Relaxed point defects in SbBrTe2Mg4 (I-42m)

Each is one defect in a periodic cell, named by the atoms that it adds and removes. Nearby atoms may have rearranged, and its site needn't be the most stable one. Unless it was free, the lattice is the bulk crystal's, which may come from another functional.

One interstitial Sb atom (Br6Mg24Sb7Te12, charge +2, atomic moments summing to 0.4 μB), relaxed in r2SCAN+rVV10:
49
Lattice="3.1636 -9.4909 -6.5482 3.1636 9.4909 -6.5482 9.4909 -3.1636 6.5482" pbc="T T T"
Te 6.383 -2.962 -9.874
Te 6.316 3.135 -9.71
Mg 4.834 -4.593 -8.291
Mg 8.021 -1.468 -8.187
Mg 4.59 1.671 -8.105
Br 6.501 -6.274 -6.592
Br 6.211 6.243 -6.6
Sb 3.485 -9.32 -6.515
Sb 3.314 -3.274 -6.523
Sb 9.488 -2.944 -6.476
Br 6.321 0.1 -6.523
Sb 9.42 3.229 -6.375
Mg 8.131 -4.748 -4.974
Mg 14.401 -4.439 -5.001
Mg 4.895 -1.703 -4.973
Mg 4.875 -7.751 -4.828
Mg 11.005 -1.501 -4.778
Mg 7.879 1.656 -4.81
Mg 4.614 4.689 -4.81
Mg 9.839 -9.174 -3.954
Te 6.556 -9.384 -3.284
Te 9.6 -6.486 -3.329
Te 6.422 -3.32 -3.297
Te 12.658 -3.123 -3.268
Te 3.433 0.014 -3.313
Te 6.415 3.371 -3.178
Te 9.452 0.109 -3.07
Mg 11.339 -5.027 -1.739
Mg 1.645 -1.403 -1.722
Mg 11.173 1.895 -1.657
Mg 4.811 -4.813 -1.592
Mg 8.02 -1.863 -1.621
Mg 4.916 1.681 -1.629
Mg 7.926 5.141 -1.595
Mg 7.864 -7.618 -1.481
Mg 11.17 -11.1 -1.357
Br 9.795 3.773 -0.321
Br 9.635 -3.437 -0.053
Sb 6.266 -0.236 -0.113
Sb 12.495 0.128 0.027
Br 9.532 -9.42 0.075
Sb 9.15 0.376 0.344
Mg 4.527 -1.738 1.484
Mg 11.221 -7.896 1.649
Mg 11.205 -1.77 1.578
Mg 7.885 -4.717 1.669
Te 9.635 -6.206 3.191
Te 6.427 -2.84 3.224
Te 9.528 -0.089 3.255

One interstitial Sb atom (Br6Mg24Sb7Te12, charge -2, atomic moments summing to 0.4 μB), relaxed in r2SCAN+rVV10:
49
Lattice="3.1636 -9.4909 -6.5482 3.1636 9.4909 -6.5482 9.4909 -3.1636 6.5482" pbc="T T T"
Te 6.48 -3.31 -10.249
Te 6.35 3.053 -9.61
Mg 7.588 -1.551 -8.265
Mg 4.726 -4.265 -8.221
Mg 4.725 1.155 -8.17
Sb 4.873 -1.517 -7.273
Sb 9.24 -3.153 -6.78
Br 7.198 0.723 -6.66
Sb 3.315 2.99 -6.701
Br 6.333 -6.284 -6.595
Br 12.453 -0.071 -6.573
Sb 3.157 -9.32 -6.462
Mg 10.695 -1.594 -5.171
Mg 4.881 4.52 -5.154
Mg 7.952 -4.683 -4.977
Mg 4.762 -7.825 -4.889
Mg 14.321 -4.595 -4.856
Mg 8.328 1.904 -4.757
Mg 4.193 -2.114 -4.742
Te 12.42 -3.026 -3.632
Te 9.564 -6.221 -3.303
Te 6.257 -3.261 -3.256
Te 6.341 -9.432 -3.248
Te 3.11 -0.035 -3.21
Te 9.533 -0.008 -3.185
Te 6.421 3.204 -3.248
Te 12.618 3.24 -2.978
Mg 11.504 -4.798 -1.659
Mg 7.811 -1.572 -1.664
Mg 4.829 1.536 -1.666
Mg 11.215 -10.88 -1.558
Mg 7.908 -7.744 -1.633
Mg 7.894 4.917 -1.62
Mg 4.915 -4.917 -1.49
Mg 1.555 -1.438 -1.404
Mg 11.115 1.482 -1.444
Br 3.298 -3.136 0.02
Br 9.662 -3.02 0.018
Sb 6.357 0.015 -0.013
Br 9.474 3.199 -0.017
Sb 12.071 -6.894 0.071
Sb 6.719 -6.077 0.154
Mg 11.24 -1.429 1.642
Mg 7.861 1.577 1.623
Mg 8.2 -4.533 1.742
Mg 4.869 -1.441 1.721
Mg 10.847 -8.121 2.098
Te 9.607 0.154 3.252
Te 6.464 -3.032 3.359

Br in place of one Mg atom (Br7Mg23Sb6Te12, charge +1), relaxed in r2SCAN+rVV10:
48
Lattice="3.1636 -9.4909 -6.5482 3.1636 9.4909 -6.5482 9.4909 -3.1636 6.5482" pbc="T T T"
Te 6.367 -3.167 -9.748
Te 5.447 3.299 -8.807
Mg 8.255 -1.696 -8.282
Mg 4.795 -4.822 -8.093
Mg 4.59 0.934 -7.721
Br 6.601 -6.262 -6.799
Sb 3.459 3.483 -6.696
Sb 3.167 -3.344 -6.445
Sb 9.567 -3.164 -6.425
Br 6.422 -0.197 -6.308
Br 3.416 -7.256 -5.525
Mg 7.996 -4.866 -4.985
Mg 11.134 -1.596 -4.903
Mg 8.135 1.617 -4.875
Mg 14.294 -4.709 -4.762
Mg 4.761 -1.864 -4.821
Mg 4.931 4.925 -4.817
Te 5.95 -9.301 -3.479
Te 3.38 0.103 -3.397
Te 9.52 -6.548 -3.346
Te 6.544 3.277 -3.334
Te 6.306 -3.466 -3.217
Te 9.596 -0.041 -3.183
Te 12.547 -3.306 -3.142
Mg 11.069 -10.902 -1.885
Mg 7.657 -7.958 -1.825
Mg 7.825 -1.662 -1.717
Mg 4.991 1.686 -1.696
Mg 11.109 1.747 -1.719
Mg 11.055 -5.103 -1.586
Mg 1.753 -1.283 -1.633
Mg 7.956 4.957 -1.606
Mg 4.698 -4.853 -1.37
Sb 12.343 6.293 -0.211
Br 9.434 -9.468 -0.054
Br 9.59 -3.188 -0.071
Sb 6.38 -0.032 -0.131
Sb 6.456 -6.365 0.008
Br 3.197 -2.946 0.034
Br 9.594 3.211 -0.003
Mg 11.278 -1.666 1.389
Mg 7.941 1.457 1.486
Mg 7.826 -4.677 1.622
Mg 11.058 -8.023 1.743
Mg 4.699 -1.163 1.677
Te 9.752 -0.009 3.035
Te 6.24 -2.977 3.142
Te 9.549 -6.05 3.324

Br in place of one Mg atom (Br7Mg23Sb6Te12, charge -1), relaxed in r2SCAN+rVV10:
48
Lattice="3.1636 -9.4909 -6.5482 3.1636 9.4909 -6.5482 9.4909 -3.1636 6.5482" pbc="T T T"
Te 6.362 -3.173 -9.708
Te 6.33 3.36 -9.574
Mg 8.156 -1.56 -8.263
Mg 4.758 1.734 -8.102
Mg 4.761 -4.74 -8.023
Br 6.53 -6.207 -6.658
Sb 3.169 -3.145 -6.485
Sb 9.564 -3.101 -6.523
Br 6.382 0.03 -6.492
Sb 3.119 3.123 -6.44
Br 6.416 6.303 -6.422
Br 3.289 -7.899 -5.932
Mg 8 -4.703 -4.981
Mg 14.27 -4.869 -4.873
Mg 4.782 -1.617 -4.922
Mg 11.116 -1.591 -4.915
Mg 8.019 1.638 -4.93
Mg 4.665 4.683 -4.853
Te 6.052 -9.275 -3.479
Te 9.529 -6.318 -3.28
Te 6.4 -3.17 -3.273
Te 12.786 -3.124 -3.284
Te 9.539 -0.004 -3.252
Te 6.416 3.201 -3.282
Te 3.295 0.034 -3.228
Te 12.623 3.177 -3.215
Mg 7.709 -7.871 -1.805
Mg 11.218 -4.804 -1.664
Mg 1.937 -1.8 -1.715
Mg 7.903 -1.54 -1.614
Mg 11.134 1.497 -1.55
Mg 4.895 1.641 -1.554
Mg 7.91 4.875 -1.629
Mg 11.117 -11.086 -1.521
Mg 4.918 -4.777 -1.521
Sb 12.361 5.581 -0.591
Br 9.469 -9.456 -0.005
Br 9.537 -3.17 0.032
Sb 6.338 -0.046 0.004
Br 9.4 3.047 0.038
Sb 6.462 -6.34 0.054
Mg 11.182 -7.88 1.732
Mg 7.851 -4.714 1.695
Mg 11.094 -1.579 1.728
Mg 4.683 -1.328 1.735
Mg 7.84 1.442 1.679
Te 6.277 -3.019 3.242
Te 9.517 -0.005 3.373

Br in place of one Mg atom (Br7Mg23Sb6Te12, charge -2, atomic moments summing to 0.4 μB), relaxed in r2SCAN+rVV10:
48
Lattice="3.1636 -9.4909 -6.5482 3.1636 9.4909 -6.5482 9.4909 -3.1636 6.5482" pbc="T T T"
Te 9.197 0.088 -10.028
Te 6.262 -3.309 -9.565
Te 6.455 3.227 -9.421
Mg 8.083 -1.651 -8.244
Mg 4.735 1.752 -8.016
Mg 4.543 -5.001 -7.89
Br 6.726 -6.162 -6.693
Sb 9.583 -3.062 -6.469
Sb 3.217 -3.029 -6.516
Br 6.385 0.06 -6.418
Br 6.358 6.312 -6.408
Br 3.389 -6.962 -6.331
Mg 8.02 -4.665 -4.935
Mg 4.772 -1.56 -4.877
Mg 11.13 -1.501 -4.906
Mg 8.058 1.68 -4.913
Mg 4.618 4.713 -4.797
Mg 14.276 -4.868 -4.68
Te 9.487 -6.357 -3.27
Te 6.41 3.209 -3.277
Te 6.379 -3.15 -3.248
Te 12.733 -3.069 -3.222
Te 3.182 0.042 -3.211
Te 9.571 0.072 -3.198
Mg 7.674 -7.963 -1.795
Mg 11.162 -4.803 -1.667
Mg 1.737 -1.826 -1.733
Mg 7.924 -1.513 -1.623
Mg 4.878 1.592 -1.606
Mg 11.24 1.678 -1.59
Mg 7.897 4.864 -1.573
Mg 11.221 -11.148 -1.549
Mg 4.908 -4.728 -1.421
Sb 12.277 5.526 -0.39
Br 9.384 -9.496 -0.13
Sb 6.505 -6.338 0.045
Br 9.525 -3.163 -0.012
Sb 6.254 -0.121 -0.029
Br 9.341 3.069 0.03
Sb 12.583 0.045 0.105
Mg 11.558 -8.156 1.566
Mg 7.741 1.474 1.552
Mg 7.963 -4.84 1.731
Mg 11.08 -1.56 1.65
Mg 4.704 -1.443 1.77
Te 9.687 -6.525 3.089
Te 9.409 -0.003 3.164
Te 6.344 -3.143 3.252

Te in place of one Mg atom (Br6Mg23Sb6Te13, charge +2), relaxed in r2SCAN+rVV10:
48
Lattice="3.1636 -9.4909 -6.5482 3.1636 9.4909 -6.5482 9.4909 -3.1636 6.5482" pbc="T T T"
Sb 6.305 0.061 -13.028
Te 6.277 -3.182 -10.009
Te 9.245 -0.264 -9.528
Te 6.01 2.892 -9.482
Mg 4.716 -4.699 -8.292
Mg 7.517 -1.856 -7.972
Mg 4.461 1.096 -7.957
Br 6.702 -5.912 -7.025
Sb 9.664 -2.895 -6.699
Sb 3.378 3.256 -6.736
Br 6.248 -0.116 -6.385
Mg 8.067 -4.554 -5.134
Mg 4.834 4.709 -4.956
Mg 14.124 -4.731 -4.92
Mg 11.051 -1.468 -4.862
Mg 8.078 1.64 -4.887
Te 4.749 -7.879 -4.789
Mg 4.568 -1.756 -4.8
Te 9.366 -6.395 -3.448
Te 6.299 -3.321 -3.339
Te 12.434 -3.323 -3.295
Te 3.176 0.11 -3.325
Te 6.464 3.228 -3.323
Te 9.446 -0.025 -3.158
Mg 7.794 -7.836 -1.676
Mg 4.866 1.643 -1.716
Mg 11.135 1.583 -1.678
Mg 7.945 4.873 -1.689
Mg 11.21 -10.831 -1.616
Mg 10.949 -5.025 -1.623
Mg 4.828 -4.933 -1.6
Mg 7.713 -1.619 -1.621
Mg 1.737 -1.447 -1.557
Br 9.531 -3.147 -0.059
Br 9.499 3.194 -0.061
Br 9.561 -9.403 0.049
Sb 12.654 -6.434 -0.017
Br 3.232 -3.128 0.021
Sb 6.18 -0.031 -0.035
Sb 6.444 -6.302 0.069
Mg 11.231 -1.492 1.425
Mg 7.8 1.462 1.533
Mg 7.979 -4.687 1.642
Mg 11.145 -7.843 1.744
Mg 4.802 -1.525 1.738
Te 9.582 0.022 3.09
Te 9.577 -6.189 3.379
Te 6.505 -3.049 3.36

Mg in place of one Br atom (Br5Mg25Sb6Te12, charge +3), relaxed in r2SCAN+rVV10:
48
Lattice="3.1636 -9.4909 -6.5482 3.1636 9.4909 -6.5482 9.4909 -3.1636 6.5482" pbc="T T T"
Te 6.445 -3.286 -10.071
Mg 4.427 2.323 -8.933
Mg 8.298 -1.917 -8.587
Mg 4.873 -4.562 -8.213
Sb 3.318 -2.769 -6.737
Sb 3.207 -9.383 -6.597
Br 6.352 -6.236 -6.636
Sb 9.494 -3.119 -6.524
Sb 3.415 2.808 -6.452
Sb 9.548 2.93 -6.471
Mg 3.719 -0.011 -6.263
Mg 4.748 -7.845 -5.022
Mg 7.965 -4.715 -4.976
Mg 14.422 -4.673 -5.008
Mg 11.105 -1.603 -5.011
Mg 4.969 4.546 -4.965
Mg 8.335 1.701 -4.441
Mg 4.119 -2.611 -4.134
Te 3.335 -5.862 -3.594
Te 6.348 -9.4 -3.398
Te 9.491 -6.312 -3.306
Te 12.777 -3.136 -3.349
Te 3.174 -0.06 -3.339
Te 9.49 6.304 -3.285
Te 12.709 3.04 -3.2
Te 6.49 -3.282 -3.101
Te 9.731 -0.18 -3.053
Te 6.429 3.138 -3.132
Mg 10.945 -4.607 -1.789
Mg 11.144 -11.124 -1.72
Mg 7.915 -7.922 -1.676
Mg 1.498 -1.549 -1.565
Mg 4.82 1.495 -1.615
Mg 7.873 -1.516 -1.511
Mg 7.947 4.819 -1.509
Mg 4.947 -4.886 -1.441
Mg 11.26 1.397 -1.413
Br 9.596 -9.434 -0.06
Br 3.221 -3.226 -0.028
Sb 6.358 0.044 0.036
Br 9.651 3.117 0.018
Br 9.498 -3.179 0.106
Mg 11.045 -7.587 1.28
Mg 4.847 -1.516 1.613
Mg 7.901 1.613 1.595
Mg 7.804 -4.93 1.724
Mg 10.915 -1.464 1.753
Te 9.495 0.181 3.365

Mg in place of one Br atom (Br5Mg25Sb6Te12, charge -3), loosely relaxed in r2SCAN+rVV10:
48
Lattice="3.1636 -9.4909 -6.5482 3.1636 9.4909 -6.5482 9.4909 -3.1636 6.5482" pbc="T T T"
Sb 6.299 -0.057 -12.937
Mg 5.53 -1.048 -10.468
Mg 7.833 -1.7 -8.476
Mg 4.839 -4.569 -8.197
Mg 4.815 2.273 -7.928
Mg 5.365 -0.573 -7.415
Sb 9.431 -3.086 -6.674
Br 6.438 -6.287 -6.481
Sb 3.591 -2.812 -6.464
Sb 9.243 2.872 -6.52
Mg 6.943 1.324 -5.629
Mg 4.351 3.765 -5.219
Mg 4.771 -7.921 -4.954
Mg 10.866 -1.624 -4.88
Mg 8.098 -4.586 -4.842
Mg 5.365 -1.257 -4.599
Te 9.226 0.177 -3.662
Te 3.351 5.844 -3.625
Te 3.221 -6.096 -3.501
Te 6.473 -9.508 -3.413
Te 6.263 3.007 -3.336
Te 12.652 3.11 -3.252
Te 9.49 6.241 -3.25
Te 9.649 -6.292 -3.209
Te 12.64 -2.949 -3.191
Te 3.146 -0.078 -3.129
Te 6.622 -3.172 -2.977
Mg 10.693 1.62 -1.826
Mg 7.836 -7.804 -1.668
Mg 7.692 4.729 -1.708
Mg 4.869 -4.835 -1.617
Mg 11.273 -4.697 -1.557
Mg 4.878 1.451 -1.564
Mg 11.056 -11.196 -1.469
Mg 1.505 -1.593 -1.481
Mg 8.369 -1.355 -1.533
Sb 11.752 -0.296 -0.272
Br 9.308 3.208 -0.175
Br 3.255 -3.156 -0.102
Br 9.578 -9.356 -0.04
Sb 6.504 -0.063 0.017
Br 9.402 -3.485 0.217
Mg 11.271 -7.553 1.462
Mg 4.89 -1.623 1.524
Mg 7.651 -5.072 1.628
Mg 8.004 1.536 1.612
Mg 10.93 -1.688 1.861
Te 9.439 0.003 3.508

Mg in place of one Br atom (Br5Mg25Sb6Te12, charge -2, atomic moments summing to 0.2 μB), relaxed in r2SCAN+rVV10:
48
Lattice="3.1636 -9.4909 -6.5482 3.1636 9.4909 -6.5482 9.4909 -3.1636 6.5482" pbc="T T T"
Te 6.288 -3.468 -10.206
Mg 5.511 -0.761 -10.244
Mg 4.371 1.712 -8.652
Mg 7.854 -1.881 -8.495
Mg 4.789 -4.545 -8.189
Mg 5.74 -0.383 -7.2
Sb 9.447 -3.188 -6.735
Sb 3.612 -2.664 -6.552
Br 6.33 6.224 -6.589
Br 6.397 -6.252 -6.524
Sb 9.2 2.77 -6.428
Sb 15.693 -3.237 -6.341
Mg 10.832 -1.454 -5.184
Mg 4.758 -7.902 -5.073
Mg 4.749 4.406 -5.13
Mg 7.372 1.032 -5.011
Mg 8.142 -4.587 -4.822
Mg 5.158 -1.248 -4.531
Te 12.287 -3.193 -3.661
Te 3.119 -6.203 -3.521
Te 6.333 -9.53 -3.42
Te 9.42 -0.021 -3.296
Te 6.328 3.093 -3.297
Te 9.518 6.272 -3.282
Te 9.538 -6.357 -3.148
Te 6.391 -3.319 -3.071
Te 3.067 -0.031 -3.061
Mg 7.737 -7.903 -1.654
Mg 4.781 -5.049 -1.609
Mg 11.205 -4.659 -1.613
Mg 7.965 -1.595 -1.552
Mg 4.803 1.563 -1.576
Mg 10.988 1.551 -1.638
Mg 7.892 4.678 -1.631
Mg 11.112 -11.176 -1.518
Mg 1.385 -1.573 -1.463
Br 9.53 -9.383 -0.086
Sb 12.504 -0.133 -0.149
Br 9.397 3.078 -0.111
Sb 6.391 -0.003 -0.001
Br 9.439 -3.28 0.101
Mg 11.437 -7.386 1.541
Mg 7.629 -5.033 1.586
Mg 4.857 -1.56 1.591
Mg 7.915 1.546 1.644
Mg 11.15 -1.531 1.745
Te 9.473 -6.335 3.232
Te 9.485 0.017 3.414

Mg in place of one Te atom (Br6Mg25Sb6Te11, charge -2), relaxed in r2SCAN+rVV10:
48
Lattice="3.1636 -9.4909 -6.5482 3.1636 9.4909 -6.5482 9.4909 -3.1636 6.5482" pbc="T T T"
Mg 5.62 2.17 -10.762
Te 6.269 -3.085 -9.752
Te 9.508 -0.203 -9.844
Mg 4.564 -4.624 -8.169
Mg 7.98 -1.659 -8.053
Mg 5.319 2.155 -7.894
Br 6.508 -6.194 -7.033
Br 12.383 -0.126 -6.851
Sb 3.167 3.165 -6.485
Sb 9.438 -3.237 -6.377
Br 6.187 6.431 -6.39
Sb 3.233 -9.152 -6.333
Br 6.385 -0.142 -6.293
Mg 8.065 1.604 -4.98
Mg 5.317 -7.58 -4.932
Mg 11.08 -1.623 -4.894
Mg 4.637 4.788 -4.88
Mg 7.761 -4.74 -4.772
Mg 14.314 -4.532 -4.837
Mg 4.673 -1.727 -4.842
Te 6.411 3.216 -3.372
Te 9.552 6.269 -3.269
Te 9.523 -6.303 -3.229
Te 3.107 -0.03 -3.229
Te 9.501 -0.006 -3.218
Te 6.119 -3.274 -3.092
Te 12.784 -2.95 -3.138
Mg 4.743 -6.001 -2.572
Mg 4.887 1.534 -1.802
Mg 7.759 -7.899 -1.723
Mg 7.732 -1.537 -1.658
Mg 11.075 -11.062 -1.602
Mg 11.201 -4.722 -1.634
Mg 11.179 1.535 -1.6
Mg 7.8 4.865 -1.598
Mg 1.533 -1.409 -1.356
Sb 6.232 -6.287 -0.152
Br 9.465 -3.13 0
Sb 6.276 0.052 0.004
Sb 12.532 -6.332 0.09
Br 9.523 3.252 0.059
Mg 7.836 -4.892 1.545
Mg 4.822 -1.634 1.598
Mg 11.107 -1.543 1.646
Mg 7.832 1.597 1.601
Mg 11.039 -7.913 1.834
Te 9.438 0.023 3.24
Te 9.48 -6.138 3.451

Mg in place of one Te atom (Br6Mg25Sb6Te11, charge +3, atomic moments summing to 0.3 μB), relaxed in r2SCAN+rVV10:
48
Lattice="3.1636 -9.4909 -6.5482 3.1636 9.4909 -6.5482 9.4909 -3.1636 6.5482" pbc="T T T"
Mg 6.614 0.855 -10.332
Te 6.313 -2.996 -9.859
Te 9.349 0.093 -9.746
Mg 4.594 -4.587 -8.343
Mg 7.911 -1.667 -8.008
Mg 4.78 1.468 -7.936
Br 6.394 -6.148 -6.805
Sb 3.26 3.187 -6.557
Sb 3.358 -9.26 -6.465
Sb 9.518 -3.123 -6.455
Sb 9.534 3.051 -6.407
Br 6.28 6.378 -6.426
Br 6.317 -0.119 -6.294
Mg 14.269 -4.736 -5.14
Mg 7.867 -4.609 -4.92
Mg 4.515 -1.623 -4.782
Mg 10.904 -1.554 -4.77
Mg 7.959 1.534 -4.813
Mg 4.646 4.731 -4.837
Te 12.813 -3.055 -3.399
Te 9.461 -6.185 -3.287
Te 6.473 3.331 -3.331
Te 6.103 -3.254 -3.212
Te 3.031 0.115 -3.239
Te 12.608 3.153 -3.185
Te 9.319 -0.081 -3.031
Mg 4.834 1.759 -1.897
Mg 7.85 -7.732 -1.7
Mg 11.182 -4.659 -1.716
Mg 11.255 -10.903 -1.605
Mg 1.512 -1.544 -1.614
Mg 11.08 1.456 -1.579
Mg 7.515 -1.548 -1.511
Mg 7.896 4.86 -1.518
Mg 4.934 -4.616 -1.171
Br 9.406 -9.451 -0.067
Sb 12.649 -6.249 -0.054
Br 9.348 -3.092 -0.008
Br 9.471 3.144 -0.011
Sb 5.846 0.081 0.055
Mg 2.976 0.792 0.56
Mg 10.616 -7.453 1.165
Mg 11.064 -1.497 1.499
Mg 7.613 1.574 1.589
Mg 7.844 -4.733 1.695
Mg 4.768 -1.632 1.919
Te 9.426 0.115 3.081
Te 6.457 -3.108 3.462

Mg in place of one Te atom (Br6Mg25Sb6Te11, charge +1, atomic moments summing to 0.2 μB), relaxed in r2SCAN+rVV10:
48
Lattice="3.1636 -9.4909 -6.5482 3.1636 9.4909 -6.5482 9.4909 -3.1636 6.5482" pbc="T T T"
Mg 6.422 1.954 -10.762
Te 6.346 -3.049 -9.78
Mg 4.582 -4.564 -8.259
Mg 7.892 -1.47 -8.083
Mg 5.018 1.944 -8.003
Br 6.425 -6.158 -6.819
Sb 3.343 -9.269 -6.479
Sb 9.474 -2.993 -6.492
Sb 9.462 3.101 -6.504
Sb 3.16 3.17 -6.453
Br 6.221 6.397 -6.373
Br 6.288 -0.033 -6.336
Mg 14.379 -4.593 -4.915
Mg 7.887 -4.502 -4.881
Mg 4.668 4.761 -4.866
Mg 4.597 -1.703 -4.828
Mg 10.965 -1.513 -4.781
Mg 8.039 1.512 -4.838
Te 6.146 -9.215 -3.255
Te 9.514 -6.119 -3.291
Te 12.904 -2.867 -3.269
Te 6.486 3.301 -3.333
Te 3.051 -0.008 -3.198
Te 12.663 3.018 -3.24
Te 9.582 6.335 -3.158
Te 5.962 -3.458 -3.143
Te 9.267 -0.159 -2.978
Mg 4.487 -5.66 -1.886
Mg 4.854 1.696 -1.919
Mg 11.232 -4.582 -1.692
Mg 11.179 -10.965 -1.609
Mg 7.943 -7.734 -1.628
Mg 1.477 -1.677 -1.543
Mg 7.383 -1.683 -1.501
Mg 11.056 1.457 -1.547
Mg 7.857 4.892 -1.494
Br 9.447 -9.464 -0.077
Sb 12.555 -6.249 -0.017
Br 9.339 -3.12 0.045
Sb 5.873 0.079 0.082
Br 9.471 3.233 0.057
Mg 2.954 0.763 0.497
Mg 11.256 -8.009 1.621
Mg 11.042 -1.567 1.615
Mg 7.659 1.607 1.589
Mg 7.858 -4.857 1.658
Mg 4.654 -1.626 1.915
Te 9.409 0.107 3.146

Mg in place of one Te atom (Br6Mg25Sb6Te11, charge -1, atomic moments summing to 0.2 μB), relaxed in r2SCAN+rVV10:
48
Lattice="3.1636 -9.4909 -6.5482 3.1636 9.4909 -6.5482 9.4909 -3.1636 6.5482" pbc="T T T"
Mg 5.956 2.286 -10.831
Te 9.552 -0.228 -9.768
Te 6.245 -3.102 -9.732
Mg 4.846 2.061 -8.206
Mg 4.597 -4.701 -8.143
Mg 7.906 -1.644 -8.036
Br 6.57 -6.23 -6.977
Br 12.475 -0.094 -6.654
Sb 3.123 3.251 -6.466
Sb 9.46 -3.195 -6.433
Br 6.301 -0.072 -6.404
Br 6.171 6.474 -6.409
Sb 3.249 -9.156 -6.309
Mg 5.494 -7.725 -4.968
Mg 7.995 1.617 -5.026
Mg 4.677 -1.727 -4.911
Mg 11.017 -1.637 -4.85
Mg 4.662 4.831 -4.878
Mg 7.883 -4.693 -4.8
Mg 14.311 -4.52 -4.793
Te 6.408 3.238 -3.381
Te 3.133 -0.035 -3.274
Te 9.474 -6.377 -3.214
Te 6.196 -3.228 -3.167
Te 9.471 0.048 -3.239
Te 12.655 -3.06 -3.103
Te 12.569 3.388 -3.08
Mg 4.975 -5.865 -2.694
Mg 4.923 1.515 -1.829
Mg 11.08 -11.052 -1.575
Mg 7.794 -7.955 -1.602
Mg 11.15 -4.862 -1.572
Mg 7.79 -1.54 -1.64
Mg 11.078 1.597 -1.554
Mg 7.816 4.857 -1.604
Mg 1.548 -1.37 -1.4
Sb 6.191 -6.272 -0.181
Br 9.471 -3.164 -0.001
Sb 6.285 0.032 -0.003
Sb 12.531 -6.468 0.143
Br 9.494 3.277 0.088
Mg 7.771 -4.854 1.533
Mg 4.824 -1.637 1.594
Mg 11.107 -1.548 1.625
Mg 7.83 1.562 1.62
Mg 11.006 -7.853 2.003
Te 9.449 -0.005 3.249
Te 6.386 -3.195 3.3

Mg in place of one Sb atom (Br6Mg25Sb5Te12, charge +3), relaxed in r2SCAN+rVV10:
48
Lattice="3.1636 -9.4909 -6.5482 3.1636 9.4909 -6.5482 9.4909 -3.1636 6.5482" pbc="T T T"
Te 6.322 -3.054 -9.937
Te 6.222 3.184 -9.822
Mg 4.684 -4.472 -8.169
Mg 7.856 -1.562 -8.168
Mg 4.659 1.546 -8.128
Sb 9.521 -3.057 -6.667
Br 6.384 -6.22 -6.548
Sb 3.17 -2.973 -6.511
Br 6.304 0.01 -6.526
Sb 3.139 3.068 -6.496
Sb 9.46 3.112 -6.508
Br 6.357 6.237 -6.439
Mg 14.428 -4.55 -5.097
Mg 8.079 -4.534 -4.942
Mg 10.989 -1.638 -4.922
Mg 7.926 1.568 -4.901
Mg 4.679 -1.527 -4.798
Mg 4.608 4.578 -4.82
Mg 5.203 -7.348 -4.546
Te 12.756 -3.137 -3.43
Te 6.3 -9.493 -3.329
Te 9.494 -6.294 -3.306
Te 6.281 -3.21 -3.281
Te 9.432 -0.086 -3.286
Te 6.275 3.06 -3.253
Te 12.556 3.106 -3.208
Te 9.514 6.244 -3.232
Te 3.088 0.01 -3.048
Mg 11.194 -4.751 -1.754
Mg 10.796 -10.806 -1.686
Mg 7.826 -7.787 -1.671
Mg 1.862 -1.966 -1.688
Mg 4.818 -4.856 -1.615
Mg 7.848 -1.633 -1.625
Mg 11.001 1.316 -1.551
Mg 7.729 4.672 -1.597
Mg 4.867 1.479 -1.475
Mg 11.463 5.106 -1.492
Br 9.489 3.144 -0.082
Br 9.476 -9.401 0.038
Br 9.529 -3.18 -0.001
Sb 6.464 -0.055 0.074
Mg 7.924 -4.766 1.443
Mg 11.185 -7.787 1.54
Mg 4.804 -1.498 1.59
Mg 11.09 -1.602 1.686
Mg 7.902 1.465 1.773
Te 9.565 -0.037 3.464

Mg in place of one Sb atom (Br6Mg25Sb5Te12, charge -1), relaxed in r2SCAN+rVV10:
48
Lattice="3.1636 -9.4909 -6.5482 3.1636 9.4909 -6.5482 9.4909 -3.1636 6.5482" pbc="T T T"
Te 6.219 -3.155 -9.806
Mg 4.521 -4.714 -8.264
Mg 4.647 1.655 -8.272
Mg 7.934 -1.642 -8.248
Br 6.343 -6.207 -6.765
Br 6.291 0.022 -6.585
Sb 9.45 -3.093 -6.539
Sb 9.528 3.136 -6.53
Br 12.554 0.075 -6.409
Br 6.628 6.072 -6.253
Mg 4.267 -8.319 -5.729
Mg 14.307 -4.656 -5.132
Mg 7.83 -4.67 -5.036
Mg 4.589 -1.585 -5.017
Mg 10.966 -1.579 -4.88
Mg 7.934 1.617 -4.945
Mg 4.624 4.768 -4.931
Te 3.198 -6.535 -3.481
Te 6.172 -9.488 -3.436
Te 9.322 -6.342 -3.358
Te 3.132 0.071 -3.362
Te 6.169 -3.198 -3.347
Te 12.62 -3.203 -3.345
Te 6.387 3.279 -3.323
Te 9.4 0.009 -3.192
Te 9.774 6.351 -2.926
Mg 4.766 1.704 -1.802
Mg 7.732 -7.95 -1.69
Mg 4.768 -5.012 -1.725
Mg 11.025 -4.83 -1.728
Mg 7.704 -1.602 -1.663
Mg 11.085 1.623 -1.609
Mg 7.873 4.842 -1.551
Mg 11.496 -11.008 -1.074
Mg 12.885 5.157 -0.783
Mg 3.096 -0.728 -0.516
Br 9.383 -3.133 -0.057
Sb 5.977 -0.147 -0.078
Sb 12.648 0.032 -0.054
Br 9.186 2.965 -0.057
Sb 12.522 -6.329 -0.039
Mg 7.578 1.448 1.528
Mg 11.065 -1.451 1.582
Mg 7.836 -4.831 1.732
Mg 11.108 -7.8 1.761
Mg 4.953 -1.656 2.021
Te 9.292 0.006 3.156
Te 9.552 -6.162 3.452
